Relaxed point defects in In2TiO5 (Pnma)

Each is one defect in a periodic cell, named by the atoms that it adds and removes. Nearby atoms may have rearranged, and its site needn't be the most stable one. Unless it was free, the lattice is the bulk crystal's, which may come from another functional.

O in place of one In atom (In31O81Ti16, charge +3), loosely relaxed in r2SCAN:
128
Lattice="7.2766 -7.0005 0 7.2766 7.0005 0 0 0 14.9553" pbc="T T T"
O 6.325 -2.775 0.049
O 8.339 -0.822 0.036
O 8.362 2.612 0.045
O 8.417 -5.051 0.127
O 1.159 -0.273 0.124
O 6.313 4.522 0.054
O 4.365 -0.921 0.535
O 4.318 2.693 0.545
O 11.38 -0.928 0.563
O 11.396 2.669 0.571
O 1.097 0.848 0.866
Ti 4.521 0.884 1.046
Ti 11.696 0.871 1.052
Ti 4.407 -2.628 1.204
Ti 11.693 -2.614 1.222
In 7.994 0.887 1.311
In 8.014 -2.538 1.354
In 7.989 4.309 1.379
O 10.024 0.879 2.229
O 2.77 -2.624 2.25
O 10.054 -2.609 2.267
O 2.972 0.872 2.255
O 5.48 0.885 2.631
O 12.701 0.873 2.59
O 7.796 -4.112 2.745
O 5.434 -2.597 2.677
O 7.769 -0.823 2.707
O 7.769 2.584 2.713
O 5.45 4.353 2.686
O 7.793 5.88 2.762
In 9.69 -4.395 3.586
In 2.413 -0.851 3.589
In 9.714 -0.841 3.626
In 9.718 2.604 3.622
In 6.073 -4.39 3.855
In 6.047 -0.862 3.916
In 13.354 -0.853 3.873
In 6.052 2.617 3.93
O 9.11 -2.589 4.831
O 11.434 -0.862 4.843
O 1.781 0.88 4.762
O 9.1 0.881 4.831
O 11.436 2.616 4.838
O 9.12 4.342 4.829
O 4.112 -0.864 4.852
O 4.111 2.62 4.855
O 6.378 -6.117 5.217
O 6.372 -2.611 5.254
O 6.371 0.875 5.263
O 6.376 4.363 5.262
In 4.371 -2.626 6.218
In 11.654 -2.621 6.22
In 4.376 0.874 6.237
In 11.669 0.875 6.234
Ti 8.077 -6.122 6.303
Ti 8.047 -2.621 6.32
Ti 8.079 0.878 6.338
Ti 8.064 4.376 6.318
O 7.837 -4.377 6.813
O 7.822 -0.871 6.844
O 7.824 2.626 6.844
O 7.832 6.13 6.802
O 9.803 -2.626 7.411
O 2.524 0.874 7.413
O 9.806 0.875 7.432
O 9.805 4.38 7.419
O 4.747 -4.372 7.538
O 4.756 -0.879 7.539
O 12.025 -0.878 7.541
O 4.756 2.629 7.544
O 6.729 -6.127 8.092
O 6.74 -2.643 8.143
O 6.748 4.393 8.145
O 6.737 0.875 8.155
Ti 6.481 -4.391 8.623
Ti 6.497 -0.885 8.61
Ti 6.501 2.636 8.607
Ti 6.481 6.138 8.624
In 2.89 -0.871 8.72
In 10.154 -0.876 8.719
In 2.882 2.622 8.714
In 10.153 2.626 8.719
O 8.181 -4.395 9.722
O 0.908 -0.855 9.723
O 8.18 -0.888 9.718
O 8.184 2.634 9.72
O 5.473 -4.419 10.148
O 3.141 -2.619 10.102
O 10.415 -2.633 10.095
O 5.493 -0.892 10.143
O 3.169 0.879 10.121
O 10.393 0.873 10.124
O 5.503 2.646 10.148
O 12.751 -0.835 10.15
In 8.496 -2.651 11.077
In 1.214 0.872 11.08
In 8.478 0.872 11.074
In 8.5 4.398 11.074
In 4.89 -2.662 11.268
In 4.925 0.879 11.263
In 4.889 4.413 11.267
In 12.077 0.872 11.353
O 6.731 -6.128 12.279
O 6.774 -2.683 12.306
O 8.988 -0.9 12.339
O 6.76 0.877 12.309
O 8.979 2.649 12.349
O 6.78 4.435 12.305
O 9.09 -4.426 12.354
O 1.82 -0.832 12.352
O 4.606 -0.953 12.677
O 11.687 -0.962 12.705
O 4.597 2.727 12.686
O 11.69 2.697 12.698
In 6.393 -4.414 13.647
In 13.672 -0.842 13.646
Ti 3.048 -0.872 13.693
In 6.632 -0.913 13.673
Ti 3.04 2.635 13.698
In 6.654 2.672 13.663
Ti 10.041 -0.919 13.844
Ti 10.055 2.665 13.844
O 10.242 0.872 14.246
O 3.277 0.881 14.255
O 9.893 -2.739 14.414
O 2.712 -2.517 14.397
O 13.141 0.869 14.771
O 6.202 0.903 14.95

O in place of one In atom (In31O81Ti16, charge -1), loosely relaxed in r2SCAN:
128
Lattice="7.2766 -7.0005 0 7.2766 7.0005 0 0 0 14.9553" pbc="T T T"
O 6.214 -2.699 0.085
O 6.173 0.918 0.069
O 13.482 0.917 0.084
O 6.167 4.335 0.073
O 4.395 -0.908 0.506
O 11.603 -0.863 0.551
O 11.466 2.614 0.637
O 4.101 2.613 0.696
Ti 4.448 -2.63 1.12
Ti 11.736 0.86 1.14
Ti 11.601 -2.623 1.187
Ti 4.331 0.845 1.167
In 7.979 0.868 1.244
In 8.031 -6.09 1.325
In 8.028 -2.682 1.333
In 7.977 4.372 1.252
O 2.726 0.511 2.042
O 9.998 -2.351 2.09
O 9.984 0.884 2.185
O 9.987 4.353 2.179
O 7.651 -4.389 2.545
O 7.701 -0.853 2.635
O 7.71 2.614 2.62
O 5.342 -2.593 2.71
O 12.641 0.83 2.713
O 5.355 0.861 2.705
O 5.369 4.354 2.712
O 7.731 6.1 2.684
In 9.684 -0.834 3.549
In 9.68 2.617 3.534
In 2.44 -0.941 3.556
In 6.076 -4.368 3.845
In 5.943 2.594 3.822
In 6.004 -0.867 3.876
In 13.312 -0.91 3.9
O 2.552 2.173 4.255
O 8.993 4.319 4.744
O 11.413 -0.798 4.847
O 9.041 0.913 4.768
O 1.988 0.978 4.769
O 11.398 2.625 4.829
O 4.086 -0.908 4.902
O 9.196 -2.312 4.971
O 3.878 2.444 4.95
O 6.448 -6.095 5.226
O 6.387 -2.607 5.246
O 6.324 0.906 5.251
O 6.229 4.265 5.27
In 4.385 -2.659 6.231
In 11.452 -2.576 6.171
In 11.667 0.894 6.202
Ti 8.08 -2.542 6.304
Ti 8.076 0.882 6.292
Ti 8.02 4.337 6.283
Ti 8.05 -6.066 6.402
In 4.453 0.798 6.371
O 7.866 6.121 6.601
O 7.847 -4.32 6.806
O 7.729 -0.819 6.887
O 7.801 2.592 6.87
O 2.518 0.863 7.429
O 9.796 0.864 7.4
O 9.769 4.342 7.386
O 4.769 -4.41 7.544
O 9.758 -2.59 7.526
O 12.035 -0.848 7.53
O 4.72 2.696 7.501
O 4.728 -0.959 7.585
O 6.84 -6.143 8.073
O 6.78 4.415 8.123
O 6.706 -2.635 8.209
O 6.535 0.894 8.163
Ti 6.456 2.655 8.636
Ti 6.446 6.127 8.637
Ti 6.506 -4.376 8.65
In 2.881 -0.91 8.736
Ti 6.5 -0.871 8.682
In 10.149 2.614 8.706
In 10.205 -0.854 8.772
In 2.928 2.645 8.765
O 8.206 -4.385 9.71
O 8.192 -0.84 9.713
O 8.162 2.609 9.703
O 8.18 6.123 9.694
O 3.171 -2.655 10.088
O 10.451 -2.605 10.148
O 12.747 -0.861 10.149
O 3.183 0.865 10.096
O 10.454 0.899 10.106
O 5.53 -4.402 10.175
O 5.503 -0.883 10.197
O 5.454 2.664 10.152
In 8.517 -2.621 11.092
In 1.247 0.868 11.079
In 8.518 0.885 11.101
In 8.509 4.367 11.073
In 4.879 -2.635 11.377
In 4.878 0.871 11.387
In 12.145 0.883 11.409
In 4.86 4.384 11.426
O 1.886 -0.889 12.229
O 9.179 -0.868 12.235
O 6.823 -6.139 12.338
O 9.143 -4.384 12.259
O 6.821 -2.621 12.341
O 6.813 0.867 12.339
O 9.15 2.635 12.26
O 6.813 4.382 12.331
O 4.57 -4.368 12.73
O 4.546 -0.903 12.699
O 11.84 -0.853 12.71
O 4.571 2.612 12.719
In 6.591 -4.383 13.708
In 6.547 2.623 13.721
Ti 2.811 -0.886 13.794
In 6.449 -0.883 13.794
Ti 10.074 -0.877 13.817
Ti 2.842 2.617 13.82
Ti 10.122 2.623 13.82
In 6.478 6.12 13.78
O 10.44 -2.621 14.224
O 3.154 0.851 14.235
O 3.097 -2.623 14.3
O 10.38 0.87 14.27
O 8.461 -4.385 14.877
O 1.107 -0.871 14.882
O 8.384 -0.896 14.876
O 8.423 2.622 14.894

O in place of one In atom (In31O81Ti16, charge -3), loosely relaxed in r2SCAN:
128
Lattice="7.2766 -7.0005 0 7.2766 7.0005 0 0 0 14.9553" pbc="T T T"
O 6.178 0.891 0.047
O 6.181 4.333 0.032
O 6.213 -2.651 0.066
O 13.495 0.904 0.072
O 11.628 -0.856 0.526
O 4.29 -0.904 0.579
O 11.519 2.603 0.614
O 4.147 2.628 0.683
Ti 4.484 -2.638 1.119
Ti 11.638 -2.609 1.198
Ti 4.356 0.87 1.189
Ti 11.734 0.859 1.159
In 7.957 4.352 1.245
In 8.036 -6.082 1.323
In 8.058 -2.665 1.306
In 7.979 0.865 1.254
O 10.023 -2.345 2.067
O 2.735 0.625 2.096
O 9.985 4.291 2.138
O 9.994 0.877 2.191
O 7.542 -4.353 2.431
O 7.727 -0.855 2.621
O 7.717 2.604 2.647
O 7.727 6.071 2.557
O 5.334 -2.572 2.713
O 12.659 0.834 2.715
O 5.426 0.858 2.673
O 5.442 4.408 2.672
In 2.5 -0.995 3.437
In 9.696 -0.871 3.575
In 9.68 2.605 3.572
In 6.122 -4.38 3.899
In 6.049 -0.867 3.885
In 13.376 -0.853 3.912
In 5.961 2.639 3.865
O 8.778 -5.295 4.837
O 9.071 -2.424 4.847
O 4.113 -0.865 4.835
O 11.409 -0.864 4.831
O 1.46 0.229 4.804
O 9.129 0.885 4.822
O 11.399 2.662 4.814
O 9.079 4.366 4.752
O 4.212 2.626 4.968
O 6.41 0.846 5.246
O 6.363 -2.617 5.257
O 13.541 0.902 5.317
O 6.394 4.428 5.259
In 4.395 -2.603 6.221
In 11.576 -2.64 6.154
In 4.341 0.925 6.185
In 11.571 0.883 6.179
Ti 8.106 -2.586 6.281
Ti 8.05 0.885 6.324
Ti 8.081 4.416 6.279
Ti 7.976 -6.056 6.399
O 7.855 2.656 6.776
O 7.794 -0.87 6.88
O 7.797 6.108 6.938
O 7.772 -4.279 6.988
O 2.485 0.901 7.392
O 9.795 0.869 7.44
O 9.832 4.397 7.397
O 4.732 -4.383 7.532
O 9.804 -2.608 7.451
O 12.029 -0.894 7.521
O 4.744 -0.787 7.526
O 4.749 2.632 7.625
O 6.719 -6.11 8.128
O 6.797 0.917 8.135
O 6.554 -2.58 8.242
O 6.748 4.361 8.21
Ti 6.464 -4.348 8.622
Ti 6.472 -0.827 8.643
Ti 6.465 6.121 8.584
In 10.203 -0.873 8.739
In 2.875 -0.846 8.688
In 2.858 2.64 8.709
Ti 6.44 2.635 8.655
In 10.174 2.639 8.715
O 8.178 -4.358 9.729
O 0.918 -0.85 9.716
O 8.201 -0.874 9.709
O 8.22 2.637 9.712
O 3.194 -2.603 10.084
O 10.469 -2.625 10.118
O 3.18 0.897 10.087
O 10.465 0.882 10.106
O 5.494 -4.379 10.19
O 12.775 -0.863 10.153
O 5.506 -0.822 10.187
O 5.543 2.618 10.227
In 8.53 -2.618 11.073
In 1.248 0.878 11.068
In 8.524 0.889 11.055
In 8.528 4.393 11.052
In 4.9 -2.616 11.359
In 4.865 0.878 11.401
In 12.179 0.879 11.363
In 4.902 4.392 11.374
O 9.181 -4.377 12.239
O 1.926 -0.87 12.229
O 9.169 -0.863 12.237
O 6.838 -6.131 12.342
O 6.838 -2.626 12.337
O 6.837 0.871 12.328
O 9.16 2.638 12.254
O 6.841 4.399 12.326
O 4.58 -4.378 12.727
O 4.583 -0.897 12.713
O 11.844 -0.853 12.697
O 4.591 2.638 12.717
In 6.57 -4.382 13.723
In 6.518 -0.874 13.745
In 6.564 2.62 13.7
Ti 2.826 -0.882 13.814
Ti 10.115 -0.872 13.794
Ti 2.859 2.625 13.804
Ti 10.139 2.62 13.798
In 6.492 6.128 13.768
O 10.429 -2.615 14.228
O 3.184 0.867 14.22
O 3.124 -2.635 14.265
O 10.372 0.871 14.284
O 8.466 -4.381 14.844
O 1.136 -0.868 14.856
O 8.405 -0.891 14.875
O 8.423 2.615 14.893

O in place of one In atom (In31O81Ti16, charge +2, atomic moments summing to 0.8 μB), loosely relaxed in r2SCAN:
128
Lattice="7.2766 -7.0005 0 7.2766 7.0005 0 0 0 14.9553" pbc="T T T"
O 6.309 -2.743 0.042
O 6.225 0.897 0.039
O 6.296 4.488 0.049
O 8.359 -0.825 0.05
O 8.376 2.608 0.052
O 11.365 -0.959 0.53
O 4.319 -0.928 0.541
O 4.28 2.7 0.546
O 11.38 2.698 0.537
O 1.079 0.851 0.711
Ti 11.601 0.871 0.89
Ti 4.554 0.886 0.958
Ti 4.404 -2.62 1.217
Ti 11.691 -2.622 1.238
In 8.049 0.887 1.308
In 7.986 -2.556 1.378
In 7.973 4.323 1.39
O 2.759 -2.634 2.25
O 10.043 -2.601 2.264
O 10.112 0.877 2.28
O 3.12 0.877 2.38
O 12.61 0.868 2.572
O 7.784 -4.189 2.696
O 5.45 -2.588 2.677
O 7.754 -0.795 2.709
O 5.347 0.883 2.668
O 7.755 2.553 2.712
O 5.468 4.342 2.689
O 7.781 5.956 2.705
In 9.657 -4.374 3.615
In 2.381 -0.871 3.614
In 9.706 2.61 3.649
In 9.702 -0.851 3.656
In 6.113 -4.345 3.902
In 6.034 -0.861 3.944
In 13.394 -0.902 3.919
In 6.04 2.612 3.957
O 9.104 -2.579 4.829
O 11.447 -0.862 4.837
O 1.777 0.878 4.77
O 9.085 0.88 4.833
O 11.448 2.616 4.83
O 9.102 4.332 4.826
O 4.093 -0.88 4.872
O 4.093 2.63 4.874
O 6.376 -6.119 5.194
O 6.369 -2.591 5.27
O 6.36 0.873 5.27
O 6.366 4.343 5.28
In 4.366 -2.625 6.231
In 11.638 -2.625 6.233
In 4.363 0.875 6.243
In 11.682 0.877 6.229
Ti 8.083 -6.122 6.314
Ti 8.079 -2.614 6.332
Ti 8.086 4.368 6.335
Ti 8.087 0.876 6.358
O 7.808 -4.369 6.781
O 7.802 6.123 6.774
O 7.813 -0.868 6.858
O 7.81 2.62 6.856
O 9.797 -2.63 7.438
O 2.513 0.875 7.422
O 9.815 0.876 7.427
O 9.798 4.383 7.437
O 4.749 -4.37 7.541
O 12.026 -0.879 7.544
O 4.759 -0.873 7.553
O 4.759 2.625 7.557
O 6.743 -6.125 8.088
O 6.749 -2.641 8.167
O 6.747 0.875 8.184
O 6.758 4.392 8.172
Ti 6.476 -4.389 8.62
Ti 6.487 -0.884 8.622
Ti 6.486 2.633 8.619
Ti 6.473 6.14 8.617
In 2.905 -0.869 8.732
In 10.159 -0.875 8.725
In 2.899 2.624 8.73
In 10.162 2.626 8.726
O 8.186 -4.397 9.712
O 0.913 -0.851 9.709
O 8.188 -0.888 9.726
O 8.192 2.637 9.725
O 3.158 -2.625 10.11
O 10.432 -2.624 10.113
O 3.181 0.88 10.122
O 10.398 0.874 10.127
O 5.486 -4.423 10.158
O 5.504 -0.886 10.169
O 12.768 -0.826 10.161
O 5.511 2.641 10.173
In 8.507 -2.65 11.059
In 1.21 0.873 11.059
In 8.469 0.876 11.057
In 8.509 4.4 11.053
In 4.902 -2.661 11.276
In 4.919 0.878 11.293
In 4.903 4.414 11.275
In 12.084 0.874 11.354
O 6.738 -6.128 12.309
O 9.122 -4.428 12.303
O 6.794 -2.702 12.301
O 8.966 -0.884 12.344
O 1.858 -0.83 12.298
O 6.767 0.88 12.34
O 8.969 2.638 12.347
O 6.799 4.456 12.302
O 4.621 -0.959 12.693
O 11.694 -0.939 12.711
O 4.613 2.729 12.702
O 11.701 2.679 12.705
In 6.425 -4.41 13.665
Ti 3.03 -0.861 13.681
In 6.664 -0.931 13.66
Ti 3.023 2.623 13.684
In 6.674 2.692 13.657
In 6.425 6.156 13.668
Ti 10.04 -0.946 13.827
Ti 10.052 2.689 13.824
O 3.319 0.881 14.241
O 10.255 0.873 14.283
O 9.873 -2.739 14.361
O 2.684 -2.516 14.354
O 13.149 0.87 14.837
O 8.377 -5.015 14.925
O 1.11 -0.3 14.917

O in place of one In atom (In31O81Ti16, charge -2, atomic moments summing to 0.9 μB), loosely relaxed in r2SCAN:
128
Lattice="7.2766 -7.0005 0 7.2766 7.0005 0 0 0 14.9553" pbc="T T T"
O 6.172 4.327 0.035
O 6.207 -2.661 0.071
O 6.169 0.886 0.052
O 13.495 0.897 0.077
O 11.62 -0.865 0.526
O 4.278 -0.905 0.569
O 11.518 2.596 0.609
O 4.128 2.619 0.685
Ti 4.472 -2.642 1.092
Ti 11.719 0.85 1.147
Ti 11.615 -2.618 1.185
Ti 4.348 0.861 1.183
In 8.035 -6.094 1.319
In 8.05 -2.67 1.312
In 7.972 0.856 1.256
In 7.937 4.346 1.259
O 10.011 -2.347 2.078
O 2.726 0.604 2.101
O 9.972 4.26 2.128
O 9.986 0.876 2.185
O 7.561 -4.372 2.484
O 7.71 -0.865 2.621
O 7.697 2.599 2.646
O 7.742 6.084 2.619
O 5.308 -2.564 2.707
O 12.639 0.827 2.714
O 5.397 0.858 2.681
O 5.419 4.388 2.671
In 2.539 -1.045 3.406
In 9.689 -0.86 3.567
In 9.652 2.591 3.572
In 6.028 -4.348 3.849
In 6.039 -0.862 3.889
In 13.337 -0.883 3.885
In 5.941 2.626 3.863
O 8.967 -5.23 4.706
O 11.412 -0.844 4.845
O 1.658 0.414 4.805
O 9.1 0.877 4.806
O 11.378 2.637 4.828
O 9.075 4.375 4.752
O 9.073 -2.405 4.858
O 4.101 -0.867 4.852
O 4.187 2.607 5.002
O 6.405 0.848 5.243
O 6.378 -6.075 5.263
O 6.356 -2.623 5.253
O 6.378 4.416 5.253
In 4.391 -2.603 6.227
In 11.578 -2.637 6.171
In 4.415 0.921 6.245
In 11.614 0.883 6.186
Ti 8.093 -2.568 6.283
Ti 8.065 0.885 6.318
Ti 8.069 4.406 6.274
Ti 7.958 -6.035 6.443
O 7.859 2.649 6.775
O 7.779 -0.863 6.884
O 7.806 6.135 6.865
O 7.768 -4.276 6.974
O 2.482 0.928 7.361
O 9.802 0.865 7.427
O 9.823 4.401 7.397
O 4.742 -4.394 7.528
O 9.798 -2.6 7.455
O 12.045 -0.876 7.52
O 4.739 -0.799 7.541
O 4.749 2.657 7.648
O 6.754 -6.109 8.1
O 6.757 0.922 8.134
O 6.78 4.374 8.18
O 6.558 -2.583 8.252
Ti 6.466 -4.34 8.642
Ti 6.476 6.117 8.593
In 10.21 -0.868 8.744
In 2.886 -0.846 8.698
Ti 6.486 -0.823 8.662
Ti 6.453 2.645 8.663
In 10.178 2.636 8.715
In 2.874 2.651 8.73
O 8.179 -4.358 9.723
O 8.201 -0.867 9.706
O 0.926 -0.845 9.697
O 8.221 2.634 9.705
O 3.194 -2.608 10.085
O 10.468 -2.615 10.126
O 12.786 -0.863 10.145
O 3.183 0.897 10.082
O 10.466 0.879 10.104
O 5.492 -4.391 10.189
O 5.506 -0.826 10.194
O 5.549 2.629 10.229
In 8.527 -2.617 11.079
In 1.251 0.877 11.073
In 8.527 0.889 11.064
In 8.53 4.39 11.055
In 4.891 -2.621 11.371
In 4.871 0.879 11.4
In 12.171 0.874 11.377
In 4.898 4.39 11.385
O 9.167 -4.377 12.245
O 1.914 -0.874 12.231
O 9.167 -0.866 12.236
O 6.836 -6.135 12.339
O 6.831 -2.628 12.337
O 6.837 0.872 12.33
O 9.161 2.636 12.251
O 6.839 4.394 12.322
O 4.577 -4.383 12.729
O 4.576 -0.895 12.717
O 11.845 -0.86 12.698
O 4.58 2.628 12.723
In 6.571 -4.39 13.72
In 6.518 -0.877 13.745
In 6.559 2.615 13.703
Ti 2.819 -0.887 13.813
Ti 10.104 -0.878 13.796
Ti 2.852 2.619 13.804
Ti 10.127 2.613 13.799
In 6.501 6.122 13.767
O 10.424 -2.622 14.234
O 3.155 0.861 14.229
O 3.127 -2.642 14.266
O 10.373 0.864 14.28
O 8.457 -4.38 14.867
O 1.131 -0.891 14.874
O 8.401 -0.892 14.871
O 8.417 2.608 14.894

Ti in place of one O atom (In32O79Ti17, charge +2), loosely relaxed in r2SCAN:
128
Lattice="7.2766 -7.0005 0 7.2766 7.0005 0 0 0 14.9553" pbc="T T T"
O 6.085 -2.548 0.011
O 6.085 4.298 0.011
O 6.135 0.876 0.097
O 11.542 -0.855 0.555
O 11.542 2.608 0.555
O 3.944 -0.856 0.876
O 3.942 2.61 0.877
Ti 4.536 0.878 0.987
Ti 4.409 -2.638 1.109
Ti 11.686 -2.608 1.108
Ti 11.701 0.877 1.125
In 7.894 -2.521 1.156
In 8.1 0.876 1.167
In 7.894 4.273 1.157
In 7.813 -6.125 1.292
O 9.889 -2.322 2.046
O 9.889 4.075 2.047
O 10.021 0.877 2.198
O 7.562 -4.27 2.488
O 7.56 6.02 2.487
O 7.652 -0.785 2.577
O 7.653 2.537 2.577
O 5.267 -2.579 2.718
O 12.717 0.875 2.651
O 5.267 4.33 2.717
O 5.015 0.877 2.837
In 9.601 -4.075 3.202
In 2.324 -1.17 3.199
In 9.643 -0.81 3.577
In 9.644 2.564 3.577
In 5.992 -4.365 3.892
In 6.061 -0.902 3.924
In 13.268 -0.887 3.892
In 6.061 2.651 3.924
Ti 3.494 0.878 4.242
O 9.03 -2.562 4.712
O 9.033 4.315 4.712
O 1.756 0.874 4.845
O 9.083 0.876 4.783
O 11.36 -0.868 4.859
O 11.361 2.616 4.859
O 4.178 -0.738 5.062
O 4.178 2.49 5.064
O 6.389 -6.126 5.247
O 6.426 0.875 5.218
O 6.352 -2.638 5.252
O 6.353 4.387 5.251
In 11.672 0.874 6.211
In 4.392 -2.645 6.251
Ti 8.109 -2.61 6.299
In 11.671 -2.606 6.254
Ti 8.156 0.875 6.342
Ti 8.112 4.358 6.298
Ti 8.068 -6.126 6.38
In 4.808 0.874 6.727
O 7.861 -4.352 6.825
O 7.774 -0.861 6.802
O 7.774 2.609 6.801
O 7.86 6.099 6.824
O 9.808 -2.577 7.386
O 2.626 0.874 7.419
O 9.824 0.874 7.418
O 9.809 4.325 7.386
O 4.806 -4.398 7.535
O 12.083 -0.855 7.536
O 4.785 -1.027 7.692
O 4.785 2.775 7.694
O 6.578 0.874 8.13
O 6.833 -6.128 8.151
O 6.83 -2.634 8.192
O 6.831 4.379 8.192
Ti 6.508 -4.378 8.637
Ti 6.509 6.122 8.637
In 2.867 -0.889 8.71
Ti 6.569 -0.915 8.724
In 2.865 2.638 8.71
Ti 6.568 2.66 8.726
In 10.262 -0.875 8.751
In 10.263 2.623 8.751
O 8.21 -4.38 9.727
O 0.934 -0.871 9.727
O 8.266 -0.838 9.692
O 8.267 2.587 9.692
O 3.192 -2.615 10.094
O 10.469 -2.638 10.094
O 12.774 -0.892 10.15
O 3.211 0.875 10.098
O 10.495 0.874 10.098
O 5.497 -4.362 10.15
O 5.616 -0.881 10.265
O 5.616 2.628 10.266
In 8.544 -2.642 11.057
In 1.275 0.876 11.058
In 8.57 0.876 11.075
In 8.545 4.394 11.058
In 12.201 0.873 11.329
In 4.877 -2.618 11.368
In 4.871 0.874 11.388
In 4.877 4.366 11.368
O 9.149 -0.895 12.243
O 9.148 2.647 12.244
O 6.834 -6.126 12.296
O 9.163 -4.389 12.272
O 6.836 -2.667 12.307
O 1.888 -0.859 12.271
O 6.849 0.874 12.335
O 6.835 4.416 12.307
O 11.834 -0.86 12.696
O 11.833 2.609 12.696
O 4.569 -0.873 12.757
O 4.568 2.623 12.757
In 6.592 -0.894 13.584
In 6.592 2.643 13.582
In 6.534 -4.384 13.674
In 6.533 6.133 13.674
Ti 2.808 -0.868 13.824
Ti 10.165 -0.875 13.759
Ti 2.807 2.622 13.824
Ti 10.165 2.627 13.76
O 3.121 -2.617 14.265
O 10.399 -2.631 14.265
O 3.221 0.877 14.322
O 10.299 0.876 14.302
O 8.361 -0.849 14.814
O 8.361 2.601 14.815
O 8.366 -4.387 14.88
O 1.09 -0.863 14.879
O 13.412 0.875 14.942

Ti in place of one O atom (In32O79Ti17, charge +4), loosely relaxed in r2SCAN:
128
Lattice="7.2766 -7.0005 0 7.2766 7.0005 0 0 0 14.9553" pbc="T T T"
O 6.586 -5.856 0.06
O 6.584 -2.876 0.05
O 11.554 -0.948 0.532
O 4.272 -0.8 0.533
O 4.075 2.625 0.602
O 11.717 2.628 0.778
Ti 4.158 -2.532 1.141
In 8.386 -2.333 1.088
In 1.11 0.587 1.086
Ti 11.44 0.785 1.138
Ti 4.533 0.914 1.182
Ti 4.531 4.336 1.183
In 7.892 0.951 1.319
In 7.89 4.302 1.317
Ti 6.227 -4.375 1.736
O 8.154 -4.371 1.823
O 2.704 -2.6 2.245
O 9.984 0.852 2.242
O 10.164 -2.539 2.299
O 2.885 0.792 2.298
O 5.504 -2.643 2.424
O 12.781 0.895 2.425
O 7.786 -0.851 2.607
O 5.601 0.908 2.628
O 5.601 4.343 2.628
O 7.785 6.105 2.607
O 7.815 2.626 2.704
In 9.68 -4.375 3.543
In 9.629 -0.907 3.707
In 2.35 -0.841 3.709
In 9.725 2.626 3.697
In 6.063 -0.886 3.878
In 13.339 -0.863 3.878
In 6.102 2.625 3.982
In 6.309 -4.377 4.385
O 8.933 -2.704 4.727
O 1.658 0.955 4.731
O 11.386 -0.923 4.818
O 4.109 -0.827 4.817
O 9.095 0.875 4.816
O 4.117 2.625 4.812
O 9.096 4.377 4.818
O 11.426 2.624 4.918
O 6.387 0.863 5.248
O 6.388 4.388 5.248
O 6.295 -2.421 5.346
O 13.574 0.668 5.348
In 4.315 -2.586 6.233
In 11.681 -2.64 6.223
In 11.594 0.837 6.234
In 4.403 0.89 6.222
Ti 8.095 -6.136 6.379
Ti 8.094 -2.617 6.376
Ti 8.077 0.878 6.352
Ti 8.078 4.373 6.353
O 7.554 -4.376 6.561
O 7.863 -0.865 6.84
O 7.784 2.625 6.82
O 7.865 6.114 6.844
O 9.787 -2.679 7.383
O 2.512 0.929 7.385
O 9.792 0.885 7.435
O 9.792 4.366 7.437
O 4.737 -0.858 7.548
O 12.013 -0.892 7.549
O 4.769 2.625 7.529
O 4.767 -4.375 7.566
O 6.746 0.866 8.147
O 6.745 4.384 8.148
O 6.846 -6.109 8.167
O 6.848 -2.643 8.168
Ti 6.433 -4.375 8.622
Ti 6.475 -0.89 8.599
Ti 6.492 2.624 8.608
Ti 6.473 6.139 8.603
In 2.89 -0.867 8.721
In 10.166 -0.882 8.72
In 10.192 2.625 8.733
In 2.945 2.626 8.761
O 8.223 -4.376 9.731
O 0.916 -0.877 9.695
O 8.194 -0.872 9.693
O 8.191 2.625 9.691
O 3.164 -2.627 10.1
O 10.441 -2.629 10.11
O 5.498 -0.898 10.142
O 12.774 -0.851 10.145
O 3.165 0.88 10.112
O 10.441 0.878 10.1
O 5.523 -4.376 10.186
O 5.492 2.625 10.153
In 8.485 -2.617 11.021
In 1.208 0.869 11.024
In 8.492 0.867 10.99
In 8.493 4.382 10.991
In 4.851 -2.612 11.328
In 4.922 0.85 11.268
In 12.127 0.862 11.333
In 4.922 4.4 11.267
O 1.898 -0.891 12.231
O 9.175 -0.859 12.231
O 6.768 -6.234 12.276
O 6.769 -2.517 12.269
O 6.816 0.884 12.28
O 9.073 2.624 12.279
O 6.815 4.363 12.279
O 8.866 -4.375 12.498
O 4.562 -4.373 12.69
O 11.823 -0.972 12.745
O 4.546 -0.779 12.744
O 4.502 2.625 12.684
In 6.676 -4.372 13.438
In 6.714 2.624 13.596
Ti 2.86 -0.875 13.73
Ti 10.133 -0.874 13.732
In 6.537 -0.849 13.698
Ti 3.009 2.627 13.718
Ti 10.126 2.626 13.724
In 6.536 6.095 13.695
O 3.23 -2.644 14.274
O 10.512 0.896 14.272
O 9.9 -2.678 14.38
O 2.625 0.929 14.378
O 8.394 -0.594 14.825
O 8.389 5.85 14.823
O 6.131 0.974 14.941
O 8.477 2.626 14.935
O 6.131 4.275 14.94
